Relaxed structures: C2221 Y3TaO7(100) on Fd-3m Gd2Sn2O7(110)

1 cell of Y3TaO7(100) on 1 of Gd2Sn2O7(110), with [001] along [1-10]; the film is strained by −0.4% and −0.7% in the plane and +0.4% along its normal. The learned potential PET-MAD placed the film on the substrate, for up to three pairs of terminations. DFT then relaxed up to 6 Å on each side of the interface, with the rest of the substrate held and the rest of the film rigid, and the same atoms of each slab alone.

The interface (20 Gd, 140 O, 20 Sn, 10 Ta and 30 Y atoms), relaxed in r2SCAN+rVV10:
220
Lattice="7.375 0 0 0 10.4299 0 0 0 50.4" pbc="T T F"
O 1.717 2.606 6.52
O 5.655 2.608 6.52
Sn 7.374 3.713 6.779
Gd 3.686 3.908 6.827
O 1.496 5.179 6.942
O 5.879 5.178 6.943
O 3.687 5.889 8.176
Gd 1.851 1.314 8.548
Gd 5.525 1.315 8.546
Sn 1.758 6.423 8.513
Sn 5.617 6.423 8.512
O 0 7.39 8.48
O 3.686 10.334 8.466
O 7.374 0.163 8.635
O 3.686 2.787 8.594
O -0.001 2.985 8.623
O 2.146 7.835 9.93
O 5.227 7.836 9.931
O 1.62 5.188 10.103
O 5.757 5.188 10.103
Gd 0 9.181 10.249
Sn 3.687 9.184 10.206
Sn 0.001 3.899 10.391
Gd 3.689 3.805 10.496
O 1.586 2.621 10.665
O 5.789 2.622 10.667
O 2.111 10.4 10.666
O 5.262 10.401 10.666
O 0 0.397 12.185
Sn 1.844 1.304 12.185
Sn 5.531 1.304 12.185
O 3.688 2.21 12.185
O 0 4.818 12.185
O 3.688 5.215 12.185
Gd 1.844 6.519 12.185
Gd 5.531 6.519 12.185
O 0 7.822 12.185
O 3.688 8.22 12.185
O 2.125 0 13.748
O 5.25 0 13.748
O 1.563 2.608 13.748
O 5.812 2.608 13.748
Sn 0 3.911 14.029
Gd 3.688 3.911 14.029
Gd 0 9.126 14.029
Sn 3.688 9.126 14.029
O 1.563 5.215 14.31
O 5.812 5.215 14.31
O 2.125 7.822 14.31
O 5.25 7.822 14.31
O 0 0 15.873
Gd 1.844 1.304 15.873
Gd 5.531 1.304 15.873
O 3.688 2.608 15.873
O 0 3.005 15.873
O 3.688 5.612 15.873
Sn 1.844 6.519 15.873
Sn 5.531 6.519 15.873
O 0 7.425 15.873
O 3.688 10.033 15.873
O 1.563 5.215 17.436
O 5.812 5.215 17.436
O 2.125 7.822 17.436
O 5.25 7.822 17.436
Sn 0 3.911 17.717
Gd 3.688 3.911 17.717
Gd 0 9.126 17.717
Sn 3.688 9.126 17.717
O 2.125 0 17.998
O 5.25 0 17.998
O 1.563 2.608 17.998
O 5.812 2.608 17.998
O 7.37 0.409 19.537
Gd 1.863 6.523 19.511
Sn 1.842 1.3 19.558
Sn 5.525 1.306 19.551
O 3.681 2.216 19.556
O 7.356 4.802 19.555
O 3.699 5.218 19.552
Gd 5.538 6.527 19.58
O 0.021 7.811 19.552
O 3.684 8.222 19.587
O 1.532 2.59 21.116
O 5.788 2.616 21.12
O 2.114 10.39 21.069
O 5.261 10.426 21.08
Gd 3.689 3.861 21.381
Sn 7.352 3.885 21.394
Gd 0.012 9.195 21.366
Sn 3.711 9.169 21.444
O 1.559 5.18 21.604
O 5.851 5.252 21.695
O 5.304 7.865 21.727
O 2.18 7.841 21.786
Sn 1.815 6.388 23.145
O 7.322 0.01 23.164
O 3.648 2.649 23.23
O 3.684 5.673 23.219
O 3.665 10.184 23.244
Gd 1.794 1.311 23.329
Gd 5.516 1.347 23.304
O 7.366 3.061 23.277
Sn 5.558 6.54 23.266
O 0.115 7.461 23.356
O 5.791 5.207 24.776
O 5.27 7.82 24.801
O 1.55 5.373 24.863
Y 7.213 9.091 25.039
Gd 3.662 3.965 25.111
Sn 7.332 3.877 25.171
Y 3.703 9.31 25.266
O 1.665 10.395 25.339
O 5.606 0.077 25.389
O 5.661 2.642 25.367
O 1.616 2.651 25.358
O 3.627 2.444 26.806
Y 5.414 6.513 26.844
O 3.403 7.789 26.777
O 7.274 4.816 26.945
O 7.348 7.773 26.853
O 3.643 0.164 27.017
Ta 1.894 1.276 27.008
Ta 5.328 1.334 27
O 3.686 5.141 27.041
O 7.319 1.679 27.088
Y 1.742 6.317 27.22
O 1.526 10.221 28.225
O 5.661 10.305 28.361
O 5.38 2.409 28.634
O 1.919 2.331 28.66
Y 7.357 3.476 28.741
Y 3.559 9.111 28.674
Y 3.642 3.811 28.867
Y 7.284 8.861 28.884
O 1.57 5.052 29.145
O 1.95 7.635 29.137
O 5.199 7.586 29.088
O 5.8 4.98 29.357
Y 5.471 1.13 30.562
O 3.61 5.683 30.641
Ta 5.464 6.341 30.636
O 7.311 10.129 30.649
O 3.654 2.587 30.696
Ta 1.76 6.367 30.676
O 7.291 7.107 30.652
O 3.628 10.19 30.654
O 7.283 2.473 30.756
Y 1.771 1.155 30.853
O 1.456 5.054 32.038
O 2.088 7.689 32.038
O 5.649 5.094 32.187
O 5.269 7.65 32.191
Y 3.561 3.939 32.398
Y 7.357 8.805 32.4
Y 7.248 3.589 32.657
Y 3.67 9.156 32.661
O 1.959 2.435 32.868
O 1.58 10.308 32.871
O 5.144 2.475 33.019
O 5.776 10.273 33.019
Y 5.458 6.372 34.205
O 3.615 0.43 34.399
Ta 1.771 1.157 34.406
Ta 5.459 1.159 34.395
O 7.303 1.886 34.403
O 7.302 4.938 34.4
O 3.615 5.016 34.401
O 7.303 7.726 34.399
O 3.615 7.804 34.4
Y 1.771 6.37 34.595
O 2.088 2.474 35.78
O 1.456 10.269 35.78
O 5.269 2.435 35.933
O 5.649 10.309 35.929
Y 7.357 3.59 36.142
Y 3.561 9.154 36.141
Y 3.67 3.941 36.404
Y 7.248 8.804 36.4
O 1.58 5.093 36.613
O 1.959 7.649 36.61
O 5.776 5.058 36.762
O 5.144 7.69 36.761
Y 5.458 1.157 37.947
O 7.303 2.511 38.141
O 3.615 2.589 38.143
O 3.615 5.645 38.141
Ta 1.771 6.372 38.149
Ta 5.459 6.373 38.138
O 7.303 7.101 38.146
O 3.615 10.231 38.144
O 7.302 10.153 38.143
Y 1.74 1.196 38.376
O 1.393 5.002 39.413
O 5.664 5.064 39.633
O 5.249 7.697 39.625
O 2.044 7.606 39.695
Y 0.041 8.855 39.842
Y 3.505 3.964 39.96
Y 3.596 9.202 40.123
O 1.853 2.477 40.315
O 1.618 10.31 40.335
O 5.738 10.39 40.344
Y 7.248 3.662 40.379
O 5.088 2.618 40.915
Y 5.457 6.405 41.485
O 3.55 5.355 41.611
Ta 5.527 1.03 41.821
O 3.628 0.398 41.86
O 7.34 5.231 41.903
O 7.184 8.002 41.895
Ta 1.878 1.426 41.987
O 7.288 1.771 42.042
Y 1.784 6.505 42.004
O 3.879 8.022 42.043
O 2.605 2.706 42.933
O 1.569 0.056 43.429
O 5.59 10.322 43.496
Y 3.436 9.321 43.57
Y 0.094 9.032 43.681
O 1.833 7.789 43.938

The strained slab of C2221 Y3TaO7(100) alone (70 O, 10 Ta and 30 Y atoms), relaxed in r2SCAN+rVV10:
110
Lattice="7.375 0 0 0 10.4299 0 0 0 33.6" pbc="T T F"
O 5.506 7.911 7.301
Y 3.76 9.248 7.62
O 5.516 0.259 7.696
Y 7.14 9.276 7.696
O 1.73 10.365 7.705
O 3.625 2.244 8.976
O 3.35 7.846 9.09
O 7.338 1.601 9.184
Y 5.458 6.511 9.185
O 7.243 5.156 9.277
O 0.055 7.97 9.315
Ta 1.912 1.109 9.418
Ta 5.269 1.193 9.42
O 3.7 5.251 9.533
O 3.654 10.415 9.462
Y 1.761 6.321 9.662
O 1.561 10.261 10.751
O 5.685 10.297 10.759
O 1.884 2.398 10.872
O 5.416 2.432 10.909
Y 7.347 3.589 10.869
Y 3.638 3.805 11.117
Y 3.591 9.019 11.119
O 5.253 7.558 11.433
Y 7.289 8.802 11.357
O 1.564 5.043 11.546
O 1.945 7.634 11.531
O 5.817 4.923 11.799
Y 5.492 1.216 12.949
O 3.645 2.597 13.028
O 3.613 5.718 13.026
Ta 5.473 6.3 13.016
O 7.294 7.114 13.045
O 3.658 10.196 13.031
O 7.297 10.156 13.046
O 7.309 2.517 13.072
Ta 1.757 6.338 13.065
Y 1.772 1.149 13.226
O 1.456 5.049 14.411
O 2.089 7.683 14.411
O 5.65 5.088 14.56
O 5.27 7.645 14.564
Y 3.562 3.933 14.771
Y 7.358 8.799 14.773
Y 7.249 3.583 15.03
Y 3.671 9.15 15.034
O 1.96 2.429 15.241
O 1.581 10.303 15.244
O 5.145 2.469 15.392
O 5.777 10.267 15.392
Y 5.459 6.366 16.578
O 3.616 0.424 16.772
Ta 1.772 1.152 16.779
Ta 5.46 1.153 16.768
O 7.304 1.88 16.776
O 7.303 4.933 16.773
O 3.616 5.01 16.774
O 7.304 7.72 16.772
O 3.616 7.798 16.773
Y 1.772 6.364 16.968
O 2.089 2.469 18.154
O 1.456 10.264 18.153
O 5.27 2.43 18.306
O 5.65 10.303 18.302
Y 7.358 3.584 18.515
Y 3.562 9.148 18.514
Y 3.671 3.935 18.777
Y 7.249 8.798 18.773
O 1.581 5.088 18.986
O 1.96 7.644 18.983
O 5.777 5.052 19.135
O 5.145 7.684 19.134
Y 5.459 1.151 20.321
O 7.304 2.506 20.514
O 3.616 2.583 20.516
O 3.616 5.639 20.514
Ta 1.772 6.367 20.522
Ta 5.46 6.368 20.511
O 7.304 7.095 20.519
O 7.303 10.148 20.516
O 3.616 10.225 20.517
Y 1.742 1.19 20.749
O 1.394 4.996 21.786
O 5.665 5.058 22.006
O 5.25 7.691 21.998
O 2.045 7.601 22.068
Y 0.042 8.849 22.215
Y 3.506 3.958 22.334
Y 3.597 9.197 22.496
O 1.854 2.471 22.688
O 1.619 10.304 22.708
O 5.739 10.384 22.717
Y 7.249 3.656 22.752
O 5.089 2.612 23.288
Y 5.458 6.4 23.858
O 3.551 5.349 23.984
O 3.629 0.392 24.233
Ta 5.528 1.024 24.195
O 7.341 5.225 24.276
O 7.185 7.996 24.269
Ta 1.879 1.42 24.36
O 7.289 1.765 24.415
Y 1.785 6.499 24.377
O 3.88 8.016 24.416
O 2.606 2.7 25.306
O 1.57 0.05 25.802
Y 3.437 9.315 25.944
O 5.591 10.316 25.869
Y 0.095 9.026 26.054
O 1.834 7.783 26.311

The interface (20 Gd, 140 O, 20 Sn, 10 Ta and 30 Y atoms), relaxed in r2SCAN+rVV10:
220
Lattice="7.375 0 0 0 10.4299 0 0 0 50.4" pbc="T T F"
O 1.717 2.606 6.504
O 5.655 2.608 6.504
Sn 7.374 3.713 6.763
Gd 3.686 3.908 6.811
O 1.496 5.179 6.926
O 5.879 5.178 6.927
O 3.687 5.889 8.16
Gd 1.851 1.314 8.532
Gd 5.525 1.315 8.53
Sn 1.758 6.423 8.497
Sn 5.617 6.423 8.496
O 0 7.39 8.464
O 3.686 10.334 8.45
O 7.374 0.163 8.618
O 3.686 2.787 8.578
O -0.001 2.985 8.607
O 2.146 7.835 9.914
O 5.227 7.836 9.914
O 1.62 5.188 10.087
O 5.757 5.188 10.087
Gd 0 9.181 10.233
Sn 3.687 9.184 10.189
Sn 0.001 3.899 10.375
Gd 3.689 3.805 10.48
O 1.586 2.621 10.649
O 2.111 10.4 10.65
O 5.789 2.622 10.651
O 5.262 10.401 10.65
O 0 0.397 12.169
Sn 1.844 1.304 12.169
Sn 5.531 1.304 12.169
O 3.688 2.21 12.169
O 0 4.818 12.169
O 3.688 5.215 12.169
Gd 1.844 6.519 12.169
Gd 5.531 6.519 12.169
O 0 7.822 12.169
O 3.688 8.22 12.169
O 2.125 0 13.732
O 5.25 0 13.732
O 1.563 2.608 13.732
O 5.812 2.608 13.732
Sn 0 3.911 14.013
Gd 3.688 3.911 14.013
Gd 0 9.126 14.013
Sn 3.688 9.126 14.013
O 1.563 5.215 14.294
O 5.812 5.215 14.294
O 2.125 7.822 14.294
O 5.25 7.822 14.294
O 0 0 15.857
Gd 1.844 1.304 15.857
Gd 5.531 1.304 15.857
O 3.688 2.608 15.857
O 0 3.005 15.857
O 3.688 5.612 15.857
Sn 1.844 6.519 15.857
Sn 5.531 6.519 15.857
O 0 7.425 15.857
O 3.688 10.033 15.857
O 1.563 5.215 17.42
O 5.812 5.215 17.42
O 2.125 7.822 17.42
O 5.25 7.822 17.42
Sn 0 3.911 17.701
Gd 3.688 3.911 17.701
Gd 0 9.126 17.701
Sn 3.688 9.126 17.701
O 2.125 0 17.982
O 5.25 0 17.982
O 1.563 2.608 17.982
O 5.812 2.608 17.982
O 0.001 0.414 19.479
Sn 1.825 1.281 19.517
Sn 5.551 1.28 19.513
O 3.688 2.178 19.536
O 3.688 5.254 19.499
O 7.374 4.861 19.55
Gd 1.853 6.562 19.571
Gd 5.522 6.561 19.575
O 0 7.849 19.605
O 3.688 8.236 19.606
O 1.577 2.635 21.019
O 5.802 2.637 21.013
O 2.07 10.367 21.049
O 5.309 10.363 21.044
Gd 3.688 3.86 21.243
Sn 0.002 3.956 21.37
Sn 3.688 9.147 21.51
Gd 7.374 9.042 21.558
O 1.639 5.204 21.7
O 5.738 5.201 21.708
O 2.148 7.839 21.843
O 5.218 7.833 21.848
Gd 1.926 1.269 23.026
Gd 5.46 1.277 23.006
O 7.374 2.818 23.039
O 3.694 2.698 23.127
O 7.37 7.241 23.105
O 3.695 10.279 23.198
Sn 1.805 6.485 23.344
O 0.003 0.004 23.385
Sn 5.561 6.478 23.358
O 3.681 5.823 23.523
O 1.41 4.845 24.646
O 5.929 4.834 24.671
Sn 7.366 3.347 24.94
Gd 3.643 4.02 24.885
O 5.853 2.012 25.235
O 1.579 2.095 25.235
O 1.712 7.352 25.29
O 5.669 7.386 25.301
Y 7.349 10.412 25.646
Y 0.001 6.044 26.13
O 2.074 9.868 26.329
O 5.29 9.896 26.477
O 3.68 3.937 27.028
O 7.369 3.898 26.991
Ta 1.966 8.189 27.039
Ta 5.411 8.168 27.084
O 0.005 8.487 27.127
O 0.026 1.145 27.444
O 3.683 7.411 27.387
Y 1.869 2.406 27.543
Y 5.484 2.369 27.538
O 3.651 1.362 27.733
O 1.449 6.258 27.911
O 5.929 6.264 27.91
Y 3.708 5.43 28.628
O 5.421 8.834 29.019
O 1.971 8.884 28.966
Y 0 5.061 29.141
Y 7.356 10.108 29.087
Y 3.722 10.399 29.273
O 5.313 3.889 29.389
O 2.111 3.899 29.462
O 5.77 1.217 29.599
O 1.531 1.228 29.704
O 0.02 6.394 30.849
O 3.66 6.436 30.85
O 3.685 1.951 30.993
Ta 1.847 2.646 30.969
Ta 5.526 2.653 30.967
O 0.002 3.379 30.96
Y 1.886 7.872 31.04
O 0.043 9.166 31.122
O 3.665 9.24 31.113
Y 5.53 7.887 31.173
O 5.847 1.353 32.358
O 5.214 3.987 32.358
O 1.652 1.392 32.511
O 2.032 3.948 32.507
Y 3.74 0.238 32.72
Y 7.319 5.103 32.718
Y 3.631 5.453 32.977
Y 0.054 10.316 32.981
O 5.718 6.607 33.188
O 5.339 9.163 33.191
O 1.528 6.567 33.339
O 2.16 9.199 33.339
Y 1.842 2.67 34.525
O 7.374 1.238 34.721
O 3.686 1.316 34.719
O 7.374 4.026 34.721
O 3.685 4.104 34.721
O 3.686 7.156 34.723
Ta 1.843 7.883 34.715
Ta 5.53 7.884 34.726
O 7.374 8.612 34.719
Y 5.53 2.672 34.915
O 5.847 6.568 36.1
O 5.214 9.202 36.1
O 2.032 9.163 36.249
O 1.652 6.606 36.253
Y 3.74 5.452 36.462
Y 7.319 10.318 36.461
Y 3.631 0.238 36.72
Y 0.054 5.101 36.724
O 5.718 1.392 36.93
O 5.339 3.949 36.933
O 1.528 1.352 37.081
O 2.16 3.984 37.082
Y 1.842 7.885 38.267
O 3.686 1.941 38.466
Ta 1.843 2.668 38.458
Ta 5.53 2.67 38.469
O 7.374 3.397 38.461
O 3.686 6.531 38.461
O 7.374 6.453 38.463
O 7.374 9.241 38.464
O 3.685 9.319 38.463
Y 5.591 7.897 38.704
O 5.114 3.974 39.858
O 1.582 1.404 39.963
O 5.859 1.45 40.007
O 2.096 4.014 39.969
Y 3.77 0.17 40.22
Y 0.006 5.262 40.28
Y 3.632 5.601 40.402
O 1.627 6.891 40.387
O 5.439 9.208 40.59
O 5.707 6.623 40.708
Y 0.107 10.312 40.728
O 2.207 9.404 41.34
Y 5.345 2.855 41.835
Y 1.798 2.835 41.888
O 7.221 3.738 41.867
O 3.59 7.135 42.017
O 3.626 1.444 42.117
Ta 1.58 7.573 42.231
Ta 5.398 8.012 42.322
O 7.287 8.52 42.275
O 3.763 4.226 42.528
O 0.803 1.03 42.665
O 1.456 5.817 42.856
O 4.661 9.47 43.159
Y 2.587 10.308 43.308
O 5.484 6.749 43.736
Y 3.528 5.93 43.811
O 2.246 8.195 43.933

The strained slab of C2221 Y3TaO7(100) alone (70 O, 10 Ta and 30 Y atoms), relaxed in r2SCAN+rVV10:
110
Lattice="7.375 0 0 0 10.4299 0 0 0 32" pbc="T T F"
O 5.938 7.587 6.802
Y 7.183 9.77 6.919
O 1.755 8.952 6.957
Y 6.285 5.442 7.391
O 0.979 6.252 7.549
O 5.136 9.927 7.923
O 4.524 4.276 8.023
O 0.079 1.037 8.223
O 3.603 7.227 8.433
Ta 1.701 7.716 8.403
Ta 5.271 8.157 8.527
O 7.316 3.843 8.571
O 7.288 8.585 8.739
Y 5.49 2.459 8.826
O 3.534 1.573 8.887
Y 1.651 2.436 8.906
O 5.893 6.334 9.358
Y 3.791 5.406 9.973
O 2.044 9.086 10.006
O 1.744 6.51 10.123
Y 7.344 10.132 10.343
O 5.317 8.854 10.377
Y 3.694 0.053 10.464
Y 0.086 5.103 10.474
O 2.176 3.848 10.697
O 5.271 3.878 10.719
O 5.803 1.277 10.763
O 1.43 1.317 10.881
Y 1.911 7.8 11.998
O 3.775 6.414 12.141
O 3.687 1.915 12.212
Ta 5.538 2.654 12.249
O 0.02 3.382 12.214
O 7.291 6.39 12.192
Ta 1.868 2.64 12.266
O 0.087 9.179 12.309
O 3.595 9.298 12.307
Y 5.534 7.866 12.437
O 5.851 1.333 13.622
O 5.218 3.967 13.621
O 1.656 1.371 13.774
O 2.036 3.928 13.771
Y 3.744 0.217 13.984
Y 7.323 5.083 13.982
Y 3.635 5.433 14.241
Y 0.057 10.296 14.245
O 5.721 6.587 14.452
O 5.343 9.143 14.455
O 1.532 6.547 14.603
O 2.163 9.179 14.603
Y 1.846 2.65 15.789
O 0.003 1.218 15.984
O 3.69 1.296 15.983
O 0.003 4.006 15.985
O 3.689 4.083 15.984
O 3.69 7.136 15.987
Ta 1.846 7.863 15.979
Ta 5.534 7.864 15.99
O 0.003 8.592 15.982
Y 5.534 2.651 16.179
O 5.851 6.547 17.364
O 5.218 9.182 17.364
O 1.656 6.586 17.517
O 2.036 9.143 17.513
Y 3.744 5.432 17.726
Y 7.323 10.297 17.724
Y 3.635 0.218 17.984
Y 0.057 5.081 17.987
O 5.721 1.372 18.194
O 5.343 3.928 18.197
O 1.532 1.332 18.345
O 2.163 3.964 18.346
Y 1.846 7.865 19.531
O 3.69 1.921 19.729
Ta 1.846 2.648 19.721
Ta 5.534 2.649 19.733
O 0.003 3.377 19.725
O 0.003 6.433 19.727
O 3.69 6.511 19.725
O 0.003 9.221 19.727
O 3.689 9.298 19.727
Y 5.594 7.877 19.968
O 5.117 3.954 21.121
O 1.585 1.384 21.226
O 2.1 3.994 21.233
O 5.863 1.429 21.271
Y 3.773 0.15 21.483
Y 0.009 5.242 21.544
Y 3.636 5.581 21.666
O 1.63 6.871 21.651
O 5.442 9.188 21.854
O 5.711 6.603 21.972
Y 0.11 10.291 21.991
O 2.211 9.384 22.604
Y 5.349 2.835 23.099
O 7.225 3.718 23.131
Y 1.802 2.815 23.152
O 3.594 7.115 23.281
O 3.629 1.424 23.381
Ta 1.583 7.553 23.495
O 7.291 8.5 23.538
Ta 5.402 7.992 23.586
O 3.766 4.206 23.792
O 0.807 1.01 23.929
O 1.46 5.797 24.12
O 4.664 9.45 24.423
Y 2.591 10.288 24.572
O 5.488 6.729 25
Y 3.531 5.91 25.075
O 2.249 8.175 25.197
